Relaxed surfaces of SrSnPd2 (R-3m)

Miller indices refer to the conventional cell with roughly a = 4.6 Å, c = 15.2 Å. A slab's termination, or an adsorbate's site, needn't be the most stable one. Unless it was free, the lattice is the bulk crystal's, which may come from another functional.

A (10-14) slab (12 Pd, 6 Sn and 6 Sr atoms), relaxed in PBEsol with the first 8 atoms held:
24
Lattice="4.5729 0 0 0 7.3846 0 0 0 30.3961" pbc="T T F"
Pd 0 6.963 13.237
Sn 2.286 0.861 13.814
Sr 2.286 4.553 13.814
Pd 0 2.143 14.391
Pd 2.286 2.41 16.006
Sr 0 0 16.582
Sn 0 3.692 16.582
Pd 2.286 4.975 17.159
Sr 2.286 5.87 8.203
Sn 2.286 1.914 9.023
Pd 0 3.44 9.013
Pd 0 0.447 9.223
Pd 2.286 4.215 10.528
Sn 0 5.637 10.845
Pd 2.286 7.167 11.153
Sr 0 2.148 11.558
Sr 2.286 2.405 18.838
Pd 0 4.77 19.243
Sn 2.286 6.3 19.551
Pd 0 0.338 19.868
Pd 2.286 4.106 21.173
Pd 2.286 1.113 21.383
Sn 0 2.639 21.373
Sr 0 6.067 22.193

A (0001) slab (12 Pd, 6 Sn and 6 Sr atoms), relaxed in PBEsol:
24
Lattice="4.5729 0 0 0 7.9205 0 0 0 30.8872" pbc="T T F"
Sr 0 0.14 8.092
Pd 2.286 6.683 9.72
Pd 0 2.594 9.899
Sn 0 5.282 10.142
Sn 2.286 1.342 10.426
Pd 2.286 4.012 10.549
Pd 0 7.883 10.95
Sr 0 2.707 12.889
Sr 2.286 6.521 12.863
Pd 2.286 1.316 14.949
Pd 0 5.281 14.945
Sn 0 0 15.444
Sn 2.286 3.96 15.444
Pd 0 2.639 15.942
Pd 2.286 6.605 15.938
Sr 2.286 1.399 18.024
Sr 0 5.213 17.998
Pd 0 0.038 19.937
Pd 2.286 3.909 20.338
Sn 2.286 6.579 20.461
Sn 0 2.638 20.746
Pd 0 5.327 20.988
Pd 2.286 1.238 21.167
Sr 0 7.78 22.795

A (10-17) slab (14 Pd, 7 Sn and 7 Sr atoms), relaxed in PBEsol with the first 10 atoms held:
28
Lattice="4.5729 0 0 -2.2864 10.5848 0 0 0 28.1759" pbc="T T F"
Sn 0 3.777 11.784
Pd 2.286 5.165 12.006
Sr 0 0.213 12.75
Pd 0 5.846 13.494
Sn 2.286 7.234 13.716
Pd 0 8.622 13.937
Sr 2.286 3.67 14.682
Pd 2.286 9.303 15.426
Sn 2.286 0.106 15.647
Pd 0 1.495 15.869
Pd 0 8.186 8.471
Sn 2.286 6.855 8.85
Sr 2.286 3.521 8.897
Pd 2.286 9.458 9.519
Sn 2.286 0.215 9.596
Pd 0 5.482 9.589
Pd 0 1.616 10.055
Sr 0 7.806 11.232
Pd 2.286 2.284 11.561
Sr 0 7.131 16.615
Pd 2.286 2.138 17.44
Sn 0 3.544 17.593
Pd 2.286 4.986 17.724
Sr 2.286 10.436 18.455
Pd 0 5.582 19.346
Pd 0 8.364 19.421
Sn 2.286 7.068 19.48
Sr 2.286 3.668 20.252

A (1 0 -1 10) slab (16 Pd, 8 Sn and 8 Sr atoms), relaxed in PBEsol with the first 12 atoms held:
32
Lattice="4.5729 0 0 0 14.1743 0 0 0 26.9689" pbc="T T F"
Pd 2.286 2.572 11.997
Sn 0 3.978 12.027
Sr 2.286 11.065 12.027
Pd 2.286 5.383 12.057
Pd 0 6.26 13.439
Sr 0 0.579 13.469
Sn 2.286 7.666 13.469
Pd 0 9.071 13.499
Sr 2.286 4.267 14.912
Pd 2.286 9.948 14.882
Sn 0 11.354 14.912
Pd 2.286 12.76 14.942
Sr 0 13.975 7.934
Pd 2.286 12.197 9.131
Sn 0 10.716 9.218
Sr 2.286 3.612 9.334
Pd 2.286 9.433 9.471
Pd 0 1.741 10.453
Sn 2.286 0.288 10.573
Pd 0 13.034 10.646
Sr 0 7.522 10.663
Sr 0 7.43 16.009
Sn 2.286 1.001 16.311
Pd 0 13.729 16.294
Pd 0 2.364 16.535
Pd 0 9.972 17.315
Pd 2.286 3.315 17.728
Sr 2.286 12.038 17.774
Pd 2.286 6.052 17.897
Sn 0 4.653 18.113
Sn 2.286 8.722 18.201
Pd 0 7.424 18.786
